Relaxed point defects in Nb3TiO6 (R-3)

Each is one defect in a periodic cell, named by the atoms that it adds and removes. Nearby atoms may have rearranged, and its site needn't be the most stable one. Unless it was free, the lattice is the bulk crystal's, which may come from another functional.

Nb in place of one Ti atom (Nb25O48Ti7, charge -1, atomic moments summing to 1.6 μB), loosely relaxed in r2SCAN:
80
Lattice="0 9.1499 4.8063 7.924 -4.5749 4.8063 7.924 4.5749 -4.8063" pbc="T T T"
O 8.934 3.17 -2.433
O 6.199 4.387 -2.427
O 8.624 6.15 -2.43
Nb 8.606 1.483 -1.135
Nb 4.909 5.54 -1.139
Nb 10.251 6.703 -1.142
O 8.26 10.757 -0.05
O 5.173 1.164 -0.009
O 13.109 1.195 -0.042
O 2.401 1.775 -0.044
O 10.302 1.79 -0.001
O 4.343 3.92 0.005
O 12.271 3.907 -0.009
O 9.593 5.095 0.033
O 6.614 5.747 0.038
O 9.135 8.001 0.004
O 6.327 8.683 -0.004
O 7.66 2.871 0.106
Ti 3.925 2.274 0.843
Ti 11.91 2.267 0.844
Nb 7.923 4.611 0.805
Ti 7.922 9.192 0.842
Nb 9.562 0.138 1.118
Nb 6.932 1.248 1.141
Nb 3.27 5.375 1.117
Nb 11.301 5.375 1.136
Nb 5.536 7.107 1.146
Nb 10.934 8.202 1.115
Nb 1.603 0.121 1.203
Nb 14.931 1.33 1.205
Nb 7.222 12.272 1.203
O 3.405 0.859 2.292
O 11.287 0.87 2.285
O 5.528 2.516 2.289
O 13.404 2.527 2.296
O 3.033 3.516 2.29
O 10.914 3.533 2.29
O 7.332 7.685 2.29
O 9.45 9.341 2.283
O 6.971 10.347 2.291
O 8.869 -1.241 2.515
O 6.39 -0.256 2.531
O 8.514 1.418 2.498
O 4.9 5.638 2.493
O 12.876 5.659 2.525
O 2.413 6.655 2.514
O 10.355 6.652 2.491
O 4.503 8.327 2.531
O 12.478 8.299 2.515
Nb 8.602 -3.081 3.715
Nb 4.942 0.959 3.684
Nb 10.234 2.132 3.681
Nb 4.647 3.79 3.684
Nb 12.544 3.803 3.687
Nb 0.954 7.808 3.712
Nb 8.882 7.798 3.681
Nb 6.284 8.973 3.689
Nb 14.207 8.994 3.715
Ti 7.929 -0.032 3.948
Ti 11.909 6.88 3.943
Ti 3.936 6.875 3.951
O 7.543 -1.611 4.817
O 9.509 0.48 4.804
O 6.737 1.141 4.806
O 9.106 3.44 4.793
O 6.34 4.119 4.8
O 3.586 5.247 4.806
O 11.488 5.26 4.804
O 8.309 6.173 4.799
O 5.54 7.323 4.807
O 13.47 7.333 4.808
O 2.757 7.996 4.812
O 10.678 7.989 4.805
Ti 7.921 4.575 5.7
Nb 5.635 2.468 5.921
Nb 10.886 3.644 5.925
Nb 7.243 7.614 5.922
O 7.34 3.157 7.118
O 9.447 4.785 7.119
O 6.984 5.795 7.122

Nb in place of one O atom (Nb25O47Ti8, charge +1), loosely relaxed in r2SCAN:
80
Lattice="0 9.1499 4.8063 7.924 -4.5749 4.8063 7.924 4.5749 -4.8063" pbc="T T T"
O 8.92 3.341 -2.315
O 6.43 4.38 -2.296
Nb 10.219 6.66 -1.178
Nb 8.623 1.487 -1.113
Nb 4.876 5.482 -1.12
Nb 7.281 7.443 -1.077
Ti 7.987 4.445 -0.937
O 9.534 5.037 -0.056
O 6.781 5.687 -0.066
O 9.046 8.018 -0.098
O 5.189 1.157 0.013
O 13.127 1.176 -0.004
O 2.421 1.788 -0.029
O 10.327 1.787 -0.026
O 4.372 3.893 -0.007
O 12.272 3.894 -0.013
O 8.303 10.772 -0.024
O 7.574 2.922 0.054
O 6.213 8.964 0.108
Ti 11.865 2.284 0.83
Ti 3.974 2.292 0.865
Ti 7.884 9.243 0.969
Nb 1.72 0.141 1.096
Nb 9.584 0.135 1.132
Nb 14.925 1.321 1.106
Nb 3.289 5.363 1.114
Nb 11.193 5.351 1.106
Nb 5.628 7.068 1.114
Nb 10.921 8.176 1.092
Nb 7.246 12.231 1.094
Nb 6.972 1.33 1.152
O 3.396 0.827 2.29
O 11.338 0.863 2.27
O 5.505 2.488 2.302
O 13.567 2.516 2.33
O 3.029 3.5 2.275
O 10.959 3.493 2.262
O 7.32 7.733 2.319
O 9.472 9.342 2.292
O 6.983 10.424 2.359
O 8.874 -1.237 2.508
O 6.403 -0.227 2.535
O 8.532 1.414 2.519
O 4.915 5.636 2.507
O 12.817 5.633 2.499
O 2.422 6.643 2.487
O 10.331 6.645 2.483
O 4.534 8.286 2.53
O 12.444 8.292 2.473
Nb 8.637 -3.081 3.679
Nb 4.934 0.932 3.684
Nb 10.251 2.132 3.687
Nb 4.646 3.78 3.674
Nb 12.561 3.821 3.671
Nb 0.957 7.799 3.661
Nb 8.885 7.797 3.692
Nb 6.268 8.983 3.711
Nb 14.198 9 3.666
Ti 3.991 6.838 3.918
Ti 11.877 6.843 3.942
Ti 7.936 -0.009 3.951
O 7.595 -1.623 4.83
O 9.519 0.479 4.81
O 6.711 1.11 4.826
O 9.126 3.439 4.785
O 6.331 4.087 4.796
O 3.564 5.22 4.782
O 11.457 5.268 4.814
O 8.283 6.187 4.791
O 5.537 7.337 4.833
O 13.47 7.363 4.793
O 2.733 7.952 4.775
O 10.677 7.988 4.804
Ti 7.928 4.571 5.658
Nb 5.593 2.451 5.912
Nb 10.911 3.625 5.927
Nb 7.242 7.638 5.937
O 7.326 3.145 7.089
O 9.452 4.78 7.086
O 6.998 5.801 7.103

Nb in place of one O atom (Nb25O47Ti8, charge +3), loosely relaxed in r2SCAN:
80
Lattice="0 9.1499 4.8063 7.924 -4.5749 4.8063 7.924 4.5749 -4.8063" pbc="T T T"
O 8.924 3.331 -2.314
O 6.443 4.382 -2.295
Nb 10.181 6.674 -1.215
Nb 8.619 1.496 -1.094
Nb 4.871 5.487 -1.125
Nb 7.347 7.331 -1.054
Ti 8.009 4.423 -0.935
O 5.187 1.156 0.015
O 13.152 1.194 0.029
O 2.424 1.764 -0.044
O 10.327 1.777 -0.032
O 4.362 3.894 -0.017
O 12.257 3.897 -0.015
O 9.534 5.041 -0.046
O 6.762 5.638 -0.034
O 9.022 7.997 -0.041
O 6.298 8.899 0.049
O 8.328 10.776 -0.031
O 7.569 2.917 0.065
Ti 3.974 2.29 0.844
Ti 11.847 2.28 0.808
Ti 7.915 9.316 1.005
Nb 1.737 0.098 1.071
Nb 9.586 0.128 1.146
Nb 14.961 1.322 1.116
Nb 3.274 5.349 1.102
Nb 11.18 5.347 1.112
Nb 5.664 7.063 1.103
Nb 10.921 8.192 1.091
Nb 7.235 12.233 1.094
Nb 6.964 1.339 1.169
O 3.358 0.848 2.293
O 11.35 0.879 2.271
O 5.47 2.485 2.308
O 3.005 3.506 2.265
O 10.986 3.492 2.275
O 7.323 7.749 2.315
O 9.464 9.354 2.3
O 6.982 10.422 2.349
O 13.656 2.561 2.394
O 8.867 -1.233 2.514
O 6.389 -0.224 2.547
O 8.525 1.414 2.528
O 4.916 5.642 2.496
O 12.801 5.629 2.501
O 2.436 6.645 2.461
O 10.322 6.651 2.479
O 4.548 8.273 2.505
O 12.442 8.292 2.471
Nb 0.951 7.79 3.625
Nb 8.652 -3.073 3.664
Nb 4.919 0.918 3.68
Nb 10.228 2.135 3.693
Nb 4.645 3.804 3.66
Nb 12.506 3.822 3.704
Nb 8.881 7.79 3.697
Nb 6.263 8.981 3.72
Nb 14.19 9.016 3.668
Ti 4.005 6.832 3.907
Ti 11.882 6.868 3.932
Ti 7.926 -0.009 3.96
O 2.728 7.946 4.737
O 7.62 -1.627 4.841
O 9.51 0.485 4.813
O 6.689 1.101 4.826
O 9.132 3.459 4.785
O 6.316 4.087 4.786
O 3.555 5.224 4.772
O 11.494 5.275 4.833
O 8.264 6.197 4.791
O 5.532 7.337 4.835
O 13.474 7.369 4.789
O 10.676 7.99 4.803
Ti 7.904 4.576 5.647
Nb 5.59 2.443 5.912
Nb 10.906 3.652 5.932
Nb 7.227 7.639 5.95
O 7.312 3.155 7.077
O 9.45 4.785 7.067
O 6.996 5.805 7.103

Nb in place of one O atom (Nb25O47Ti8, charge -1), loosely relaxed in r2SCAN:
80
Lattice="0 9.1499 4.8063 7.924 -4.5749 4.8063 7.924 4.5749 -4.8063" pbc="T T T"
O 8.914 3.322 -2.325
O 6.315 4.262 -2.32
Nb 4.992 5.541 -1.153
Nb 10.233 6.626 -1.196
Nb 7.333 7.272 -1.18
Nb 8.63 1.493 -1.115
Ti 7.945 4.594 -0.989
O 9.589 4.981 -0.084
O 9.076 8 -0.14
O 5.204 1.144 -0.015
O 13.101 1.121 -0.04
O 2.429 1.776 -0.031
O 10.344 1.77 -0.036
O 7.582 2.905 -0.021
O 4.396 3.9 -0.022
O 12.279 3.871 -0.038
O 6.277 8.803 0.045
O 8.304 10.753 -0.027
O 6.822 5.641 0.148
Ti 4.008 2.321 0.828
Ti 11.915 2.246 0.852
Ti 7.915 9.197 0.932
Nb 9.596 0.137 1.109
Nb 1.68 0.153 1.123
Nb 6.998 1.337 1.106
Nb 14.895 1.307 1.134
Nb 11.21 5.317 1.083
Nb 3.304 5.359 1.096
Nb 5.602 7.019 1.137
Nb 10.923 8.142 1.076
Nb 7.251 12.221 1.111
O 13.524 2.62 2.207
O 3.413 0.806 2.279
O 11.334 0.849 2.261
O 5.529 2.47 2.289
O 3.055 3.484 2.257
O 10.948 3.489 2.264
O 7.344 7.712 2.294
O 9.477 9.32 2.261
O 7 10.371 2.316
O 8.888 -1.252 2.495
O 6.417 -0.233 2.504
O 8.543 1.403 2.505
O 4.914 5.62 2.517
O 12.829 5.612 2.497
O 2.432 6.618 2.503
O 10.345 6.618 2.472
O 4.539 8.269 2.531
O 12.453 8.268 2.462
Nb 8.646 -3.097 3.689
Nb 4.951 0.904 3.663
Nb 10.275 2.104 3.686
Nb 4.657 3.759 3.662
Nb 12.529 3.792 3.681
Nb 0.974 7.793 3.678
Nb 8.901 7.785 3.678
Nb 6.29 8.962 3.7
Nb 14.209 8.968 3.66
Ti 7.946 -0.033 3.926
Ti 3.981 6.835 3.941
Ti 11.893 6.821 3.926
O 7.548 -1.645 4.775
O 9.537 0.443 4.794
O 6.732 1.096 4.813
O 9.124 3.417 4.782
O 6.342 4.069 4.791
O 3.576 5.198 4.78
O 11.484 5.25 4.82
O 8.302 6.168 4.786
O 5.552 7.317 4.83
O 13.489 7.32 4.773
O 2.749 7.95 4.8
O 10.691 7.969 4.79
Ti 7.937 4.546 5.659
Nb 5.608 2.421 5.909
Nb 10.924 3.593 5.92
Nb 7.266 7.626 5.924
O 7.345 3.121 7.092
O 9.463 4.762 7.088
O 7.008 5.782 7.099

Nb in place of one O atom (Nb25O47Ti8, charge -3), loosely relaxed in r2SCAN:
80
Lattice="0 9.1499 4.8063 7.924 -4.5749 4.8063 7.924 4.5749 -4.8063" pbc="T T T"
O 8.909 3.293 -2.297
O 6.276 4.262 -2.305
Nb 10.218 6.65 -1.184
Nb 7.31 7.301 -1.182
Nb 8.613 1.515 -1.098
Ti 7.918 4.641 -1.056
Nb 5.004 5.567 -1.142
O 9.569 5.01 -0.088
O 9.065 8.02 -0.12
O 13.077 1.147 -0.043
O 5.203 1.164 0.003
O 2.439 1.807 -0.043
O 10.331 1.782 -0.019
O 7.581 2.926 -0.011
O 4.388 3.931 -0.005
O 12.25 3.9 -0.031
O 8.309 10.762 -0.013
O 6.263 8.817 0.068
O 6.825 5.671 0.183
Ti 3.97 2.338 0.824
Ti 11.919 2.251 0.867
Ti 7.911 9.221 0.942
Nb 9.585 0.155 1.127
Nb 14.881 1.297 1.138
Nb 6.989 1.36 1.114
Nb 11.186 5.338 1.083
Nb 3.301 5.388 1.11
Nb 10.912 8.151 1.087
Nb 7.262 12.235 1.121
Nb 1.631 0.192 1.154
Nb 5.603 7.039 1.155
O 13.516 2.645 2.197
O 3.395 0.836 2.284
O 11.323 0.864 2.284
O 5.519 2.497 2.304
O 3.037 3.512 2.265
O 10.935 3.515 2.282
O 7.342 7.73 2.312
O 9.474 9.331 2.281
O 6.988 10.387 2.323
O 8.875 -1.235 2.52
O 6.4 -0.205 2.511
O 8.536 1.426 2.512
O 4.911 5.64 2.531
O 12.819 5.628 2.504
O 2.42 6.648 2.523
O 10.328 6.635 2.48
O 4.534 8.296 2.546
O 12.447 8.285 2.476
Nb 8.606 -3.089 3.721
Nb 4.934 0.936 3.673
Nb 10.273 2.113 3.698
Nb 4.635 3.777 3.676
Nb 12.521 3.806 3.698
Nb 0.955 7.836 3.706
Nb 8.896 7.808 3.7
Nb 6.291 8.982 3.719
Nb 14.231 8.987 3.675
Ti 7.925 -0.027 3.943
Ti 11.909 6.838 3.943
Ti 3.951 6.882 3.969
O 7.538 -1.598 4.805
O 9.527 0.476 4.812
O 6.711 1.117 4.824
O 9.125 3.438 4.781
O 6.331 4.085 4.789
O 3.573 5.212 4.791
O 11.476 5.268 4.838
O 8.292 6.183 4.788
O 5.546 7.336 4.844
O 13.47 7.329 4.799
O 2.75 7.964 4.839
O 10.682 7.983 4.799
Ti 7.93 4.561 5.659
Nb 5.588 2.443 5.912
Nb 10.918 3.613 5.935
Nb 7.265 7.648 5.933
O 7.344 3.138 7.082
O 9.438 4.782 7.089
O 6.999 5.801 7.091

Nb in place of one O atom (Nb25O47Ti8, charge +2, atomic moments summing to 0.9 μB), loosely relaxed in r2SCAN:
80
Lattice="0 9.1499 4.8063 7.924 -4.5749 4.8063 7.924 4.5749 -4.8063" pbc="T T T"
O 8.922 3.339 -2.31
O 6.439 4.381 -2.292
Nb 10.215 6.666 -1.185
Nb 8.617 1.491 -1.102
Nb 4.885 5.488 -1.118
Nb 7.322 7.429 -1.108
Ti 8 4.438 -0.941
O 6.789 5.737 -0.082
O 9.045 8.01 -0.083
O 5.187 1.161 0.007
O 13.132 1.182 0.007
O 2.419 1.786 -0.03
O 10.325 1.783 -0.032
O 4.374 3.905 0
O 12.263 3.893 -0.017
O 9.529 5.046 -0.048
O 8.315 10.772 -0.028
O 7.566 2.932 0.059
O 6.261 8.896 0.096
Ti 11.85 2.283 0.817
Ti 3.975 2.293 0.859
Ti 7.906 9.273 0.98
Nb 1.726 0.133 1.092
Nb 9.581 0.131 1.13
Nb 6.973 1.33 1.149
Nb 14.931 1.319 1.105
Nb 11.191 5.346 1.11
Nb 3.272 5.362 1.118
Nb 5.586 7.062 1.128
Nb 10.917 8.183 1.098
Nb 7.242 12.235 1.093
O 3.39 0.834 2.289
O 11.345 0.873 2.274
O 5.501 2.483 2.301
O 13.597 2.532 2.349
O 3.026 3.503 2.276
O 10.978 3.489 2.272
O 7.319 7.741 2.304
O 9.463 9.349 2.297
O 6.987 10.426 2.349
O 8.87 -1.238 2.503
O 6.402 -0.229 2.533
O 8.529 1.413 2.517
O 4.908 5.641 2.507
O 12.813 5.626 2.503
O 2.415 6.641 2.489
O 10.331 6.646 2.485
O 4.529 8.287 2.528
O 12.445 8.286 2.475
Nb 8.641 -3.08 3.674
Nb 4.935 0.923 3.682
Nb 10.236 2.125 3.688
Nb 4.647 3.784 3.668
Nb 12.544 3.815 3.69
Nb 0.952 7.799 3.656
Nb 8.877 7.793 3.692
Nb 6.268 8.985 3.711
Nb 14.196 9.006 3.666
Ti 3.988 6.834 3.928
Ti 11.879 6.849 3.942
Ti 7.93 -0.012 3.95
O 7.603 -1.625 4.837
O 9.514 0.475 4.807
O 6.708 1.104 4.827
O 9.126 3.445 4.78
O 6.326 4.081 4.794
O 3.564 5.219 4.785
O 11.482 5.26 4.823
O 8.273 6.186 4.785
O 5.535 7.339 4.828
O 13.472 7.363 4.794
O 2.73 7.949 4.775
O 10.674 7.983 4.801
Ti 7.916 4.57 5.651
Nb 5.602 2.441 5.921
Nb 10.901 3.625 5.93
Nb 7.239 7.638 5.933
O 7.325 3.149 7.088
O 9.449 4.78 7.081
O 6.996 5.803 7.099

O in place of one Ti atom (Nb24O49Ti7, charge +2), loosely relaxed in r2SCAN:
80
Lattice="0 9.1499 4.8063 7.924 -4.5749 4.8063 7.924 4.5749 -4.8063" pbc="T T T"
O 8.628 6.24 -2.556
O 9.129 3.255 -2.525
O 6.263 4.393 -2.454
Nb 8.871 1.793 -1.327
Nb 10.118 6.725 -1.195
Nb 4.995 5.473 -1.119
O 13.099 1.172 -0.091
O 2.39 1.809 -0.148
O 7.61 2.589 -0.13
O 9.751 5.174 -0.098
O 5.191 1.243 -0.042
O 10.28 1.777 0.035
O 4.333 3.907 -0.006
O 12.201 3.869 -0.013
O 9.109 8.018 0.02
O 6.346 8.677 0.025
O 8.278 10.777 -0.022
O 6.591 5.558 0.202
Ti 3.879 2.295 0.804
Ti 7.908 9.183 0.843
Ti 11.998 2.243 0.883
O 7.477 4.861 1.014
Nb 9.579 0.096 1.087
Nb 1.634 0.218 1.066
Nb 14.913 1.335 1.14
Nb 3.278 5.356 1.127
Nb 10.915 8.222 1.123
Nb 6.917 1.47 1.216
Nb 11.09 5.242 1.208
Nb 5.633 7.003 1.16
Nb 7.22 12.269 1.163
O 3.375 0.872 2.236
O 11.31 0.841 2.288
O 5.503 2.45 2.341
O 13.419 2.499 2.265
O 3.025 3.497 2.272
O 10.945 3.503 2.333
O 7.342 7.821 2.334
O 9.478 9.385 2.308
O 7.054 10.397 2.408
O 8.85 -1.201 2.471
O 6.367 -0.195 2.492
O 8.518 1.451 2.48
O 4.872 5.629 2.534
O 12.809 5.618 2.498
O 10.32 6.619 2.548
O 2.417 6.651 2.508
O 12.453 8.25 2.491
O 4.549 8.302 2.566
Nb 8.583 -3.068 3.607
Nb 14.199 8.992 3.649
Nb 4.893 0.894 3.687
Nb 10.259 2.108 3.684
Nb 4.618 3.776 3.685
Nb 12.596 3.763 3.707
Nb 0.938 7.806 3.657
Nb 8.902 7.785 3.691
Nb 6.186 9.023 3.671
Ti 7.939 -0.02 3.95
Ti 3.918 6.856 3.942
Ti 11.923 6.831 3.955
O 7.516 -1.622 4.736
O 2.74 8.034 4.735
O 9.51 0.466 4.804
O 6.683 1.093 4.782
O 9.147 3.451 4.776
O 6.313 4.035 4.785
O 3.577 5.235 4.829
O 11.544 5.237 4.836
O 8.237 6.21 4.768
O 13.503 7.34 4.781
O 5.502 7.385 4.812
O 10.698 7.971 4.809
Ti 7.908 4.556 5.624
Nb 5.59 2.394 5.919
Nb 10.922 3.625 5.927
Nb 7.187 7.686 5.894
O 9.425 4.774 7.045
O 6.957 5.814 7.048
O 7.308 3.137 7.059

O in place of one Ti atom (Nb24O49Ti7, charge -2), relaxed in r2SCAN:
80
Lattice="0 9.1499 4.8063 7.924 -4.5749 4.8063 7.924 4.5749 -4.8063" pbc="T T T"
O 9.013 3.124 -2.51
O 6.242 4.349 -2.455
O 8.655 6.16 -2.53
Nb 8.698 1.548 -1.148
Nb 5.043 5.478 -1.097
Nb 10.179 6.632 -1.099
O 6.939 6.189 -0.395
O 13.119 1.182 -0.058
O 2.404 1.738 -0.098
O 7.553 2.713 -0.053
O 4.229 3.866 -0.056
O 8.268 10.748 -0.065
O 5.189 1.176 -0.004
O 10.351 1.801 0.017
O 12.297 3.892 0.012
O 9.588 5.097 -0.004
O 9.129 8.049 -0.019
O 6.301 8.733 0.046
O 6.493 5.137 0.475
Ti 3.882 2.267 0.836
Ti 7.901 9.177 0.847
Ti 11.966 2.277 0.887
Nb 1.625 0.116 1.149
Nb 9.625 0.149 1.119
Nb 3.277 5.344 1.117
Nb 11.164 5.335 1.095
Nb 5.644 6.968 1.123
Nb 10.912 8.171 1.123
Nb 14.935 1.314 1.183
Nb 6.942 1.45 1.189
Nb 7.25 12.243 1.176
O 3.394 0.845 2.282
O 11.35 0.849 2.31
O 5.527 2.511 2.326
O 13.433 2.52 2.286
O 3.037 3.48 2.266
O 10.962 3.506 2.316
O 7.35 7.723 2.319
O 9.475 9.345 2.296
O 6.986 10.374 2.325
O 8.873 -1.207 2.495
O 6.398 -0.219 2.498
O 8.518 1.442 2.535
O 12.859 5.639 2.55
O 2.419 6.631 2.508
O 10.36 6.638 2.531
O 4.582 8.266 2.511
O 12.485 8.287 2.503
O 4.86 5.628 2.555
Nb 8.597 -3.087 3.668
Nb 4.916 0.931 3.695
Nb 10.286 2.103 3.686
Nb 4.616 3.767 3.693
Nb 12.569 3.788 3.697
Nb 0.959 7.795 3.68
Nb 8.907 7.821 3.695
Nb 6.275 8.974 3.694
Nb 14.209 8.986 3.695
Ti 3.96 6.83 3.94
Ti 11.923 6.812 3.939
Ti 7.928 -0.007 3.958
O 2.771 8.005 4.746
O 7.539 -1.621 4.768
O 9.501 0.47 4.821
O 6.719 1.126 4.82
O 9.145 3.439 4.789
O 6.336 4.081 4.793
O 3.587 5.234 4.836
O 11.508 5.24 4.847
O 8.288 6.199 4.803
O 5.543 7.341 4.821
O 13.489 7.327 4.784
O 10.702 7.979 4.82
Ti 7.931 4.555 5.657
Nb 5.596 2.441 5.937
Nb 10.947 3.598 5.937
Nb 7.24 7.66 5.924
O 7.339 3.156 7.087
O 9.453 4.771 7.083
O 6.984 5.812 7.085

O in place of one Ti atom (Nb24O49Ti7, charge -4), loosely relaxed in r2SCAN:
80
Lattice="0 9.1499 4.8063 7.924 -4.5749 4.8063 7.924 4.5749 -4.8063" pbc="T T T"
O 8.942 3.139 -2.529
O 6.164 4.35 -2.493
O 8.589 6.142 -2.469
Nb 8.565 1.573 -1.106
Nb 4.958 5.48 -1.109
Nb 10.166 6.613 -1.093
O 9.821 4.608 -0.389
O 13.094 1.19 -0.068
O 2.38 1.766 -0.062
O 9.137 8.111 -0.064
O 8.22 10.759 -0.084
O 5.134 1.132 -0.001
O 10.328 1.783 -0.043
O 7.557 2.861 0.006
O 4.28 3.866 -0.018
O 12.343 3.899 0.04
O 6.566 5.714 -0.003
O 6.314 8.675 0.003
O 9.144 5.529 0.496
Ti 7.919 9.181 0.842
Ti 3.908 2.248 0.866
Ti 11.905 2.274 0.852
Nb 9.536 0.179 1.095
Nb 6.951 1.376 1.084
Nb 3.265 5.345 1.108
Nb 11.147 5.347 1.117
Nb 5.609 6.987 1.088
Nb 10.911 8.209 1.103
Nb 1.581 0.125 1.167
Nb 14.904 1.305 1.179
Nb 7.218 12.261 1.158
O 3.388 0.841 2.274
O 11.274 0.858 2.256
O 5.48 2.493 2.303
O 13.403 2.492 2.299
O 2.979 3.473 2.304
O 10.913 3.503 2.302
O 7.325 7.719 2.294
O 9.435 9.361 2.258
O 6.95 10.373 2.29
O 8.857 -1.233 2.497
O 6.377 -0.238 2.542
O 8.49 1.417 2.514
O 4.872 5.623 2.515
O 12.796 5.628 2.504
O 2.396 6.636 2.5
O 4.506 8.295 2.549
O 12.456 8.307 2.498
O 10.368 6.682 2.552
Nb 8.583 -3.084 3.693
Nb 4.92 0.951 3.691
Nb 10.241 2.099 3.679
Nb 4.584 3.763 3.681
Nb 12.535 3.763 3.692
Nb 0.939 7.811 3.682
Nb 8.872 7.844 3.678
Nb 6.28 8.987 3.687
Nb 14.191 8.991 3.686
Ti 7.881 -0.016 3.924
Ti 11.861 6.847 3.935
Ti 3.961 6.881 3.923
O 7.52 -1.619 4.789
O 9.486 0.465 4.796
O 6.717 1.145 4.826
O 9.109 3.436 4.79
O 6.317 4.097 4.785
O 11.491 5.242 4.832
O 3.578 5.252 4.81
O 8.286 6.191 4.784
O 5.533 7.328 4.827
O 13.461 7.321 4.752
O 2.742 7.993 4.772
O 10.666 7.991 4.822
Ti 7.899 4.573 5.66
Nb 5.564 2.445 5.924
Nb 10.905 3.599 5.929
Nb 7.24 7.658 5.919
O 7.319 3.154 7.082
O 9.435 4.786 7.089
O 6.969 5.797 7.09

O in place of one Nb atom (Nb23O49Ti8, charge +1), loosely relaxed in r2SCAN:
80
Lattice="0 9.1499 4.8063 7.924 -4.5749 4.8063 7.924 4.5749 -4.8063" pbc="T T T"
O 8.745 3.342 -2.255
O 6.317 4.332 -2.32
O 8.336 6.099 -2.169
Nb 10.226 6.672 -1.164
Nb 8.603 1.523 -1.108
Nb 4.917 5.47 -1.089
Ti 8.005 4.569 -0.907
O 2.451 1.904 -0.221
O 5.191 1.166 0.019
O 13.14 1.173 0.012
O 10.313 1.786 -0.006
O 4.311 3.905 0.047
O 12.268 3.899 0.001
O 9.52 5.056 0.031
O 6.678 5.636 0.015
O 9.168 8.041 -0.019
O 6.375 8.645 -0.017
O 8.323 10.791 0.019
O 7.588 2.947 0.053
O 0.372 0.069 0.207
Ti 3.878 2.195 0.879
Ti 11.872 2.292 0.856
Ti 7.955 9.095 0.867
Nb 9.589 0.15 1.128
Nb 6.965 1.356 1.136
Nb 3.277 5.342 1.128
Nb 11.217 5.369 1.122
Nb 5.622 6.991 1.108
Nb 10.952 8.209 1.126
Nb 14.881 1.386 1.229
Nb 7.271 12.212 1.187
O 3.398 0.926 2.29
O 11.316 0.862 2.288
O 5.541 2.497 2.334
O 13.478 2.487 2.29
O 3.026 3.512 2.305
O 10.987 3.507 2.294
O 7.351 7.747 2.287
O 9.46 9.359 2.296
O 6.968 10.423 2.289
O 8.914 -1.282 2.518
O 6.425 -0.225 2.542
O 8.529 1.39 2.542
O 4.883 5.635 2.517
O 12.839 5.636 2.519
O 2.337 6.627 2.491
O 10.389 6.674 2.531
O 4.573 8.268 2.505
O 12.544 8.317 2.55
Nb 8.751 -2.965 3.663
Nb 4.912 0.943 3.666
Nb 10.269 2.129 3.693
Nb 4.664 3.777 3.679
Nb 12.602 3.772 3.689
Nb 1.097 7.748 3.694
Nb 8.894 7.818 3.696
Nb 6.283 9.011 3.692
Nb 14.245 8.957 3.756
Ti 7.904 0.075 3.974
Ti 11.891 6.849 3.954
Ti 4.032 6.853 3.962
O 2.759 7.969 4.647
O 7.626 -1.639 4.83
O 9.507 0.495 4.822
O 9.156 3.456 4.81
O 6.361 4.09 4.821
O 3.629 5.239 4.83
O 11.555 5.232 4.816
O 8.301 6.193 4.815
O 13.496 7.331 4.839
O 5.575 7.363 4.838
O 10.689 7.976 4.834
O 6.724 1.13 4.861
Ti 7.938 4.572 5.669
Nb 10.953 3.631 5.932
Nb 7.249 7.646 5.938
Nb 5.619 2.453 5.955
O 9.5 4.815 7.115
O 7.394 3.156 7.151
O 7.055 5.795 7.182

O in place of one Nb atom (Nb23O49Ti8, charge -1), loosely relaxed in r2SCAN:
80
Lattice="0 9.1499 4.8063 7.924 -4.5749 4.8063 7.924 4.5749 -4.8063" pbc="T T T"
O 6.339 4.352 -2.347
O 8.765 3.331 -2.194
O 8.327 6.116 -2.096
Nb 10.228 6.662 -1.163
Nb 8.594 1.522 -1.099
Nb 4.92 5.475 -1.092
Ti 8.011 4.58 -0.912
O 2.445 1.927 -0.23
O 5.188 1.165 0.019
O 13.149 1.167 0.006
O 10.317 1.773 0.005
O 4.315 3.91 0.044
O 12.267 3.885 -0.003
O 9.519 5.051 0.049
O 6.664 5.626 0.034
O 9.15 8.051 -0.025
O 6.375 8.652 -0.023
O 8.315 10.83 0.016
O 7.586 2.939 0.072
O 0.785 0.131 0.578
Ti 3.816 2.192 0.837
Ti 11.891 2.277 0.864
Ti 7.946 9.141 0.865
Nb 9.575 0.129 1.135
Nb 6.948 1.346 1.13
Nb 3.272 5.355 1.125
Nb 11.222 5.36 1.118
Nb 5.616 6.993 1.105
Nb 10.936 8.192 1.11
Nb 14.936 1.351 1.186
Nb 7.339 12.269 1.16
O 11.307 0.849 2.293
O 3.397 0.915 2.293
O 13.453 2.461 2.281
O 3.013 3.507 2.296
O 10.978 3.502 2.296
O 7.352 7.751 2.276
O 9.465 9.364 2.292
O 6.98 10.421 2.284
O 5.56 2.496 2.352
O 8.858 -1.284 2.511
O 6.402 -0.233 2.537
O 8.518 1.387 2.536
O 4.883 5.624 2.501
O 12.849 5.634 2.513
O 2.347 6.667 2.475
O 10.385 6.654 2.521
O 4.58 8.276 2.491
O 12.498 8.292 2.521
Nb 8.642 -3.061 3.721
Nb 4.902 0.945 3.656
Nb 10.261 2.121 3.69
Nb 4.654 3.763 3.672
Nb 12.598 3.766 3.68
Nb 8.899 7.811 3.684
Nb 1.05 7.875 3.746
Nb 6.286 9.01 3.689
Nb 14.214 8.993 3.688
Ti 7.91 0.03 3.945
Ti 3.998 6.859 3.948
Ti 11.921 6.852 3.955
O 2.796 7.964 4.663
O 7.602 -1.642 4.839
O 9.502 0.485 4.811
O 6.731 1.116 4.842
O 9.149 3.461 4.791
O 6.354 4.093 4.815
O 3.624 5.226 4.819
O 11.561 5.237 4.816
O 8.299 6.185 4.799
O 5.569 7.355 4.816
O 13.522 7.361 4.821
O 10.695 7.967 4.824
Ti 7.934 4.565 5.678
Nb 5.619 2.443 5.931
Nb 10.946 3.614 5.93
Nb 7.251 7.65 5.921
O 7.38 3.158 7.128
O 9.473 4.812 7.117
O 6.992 5.803 7.13
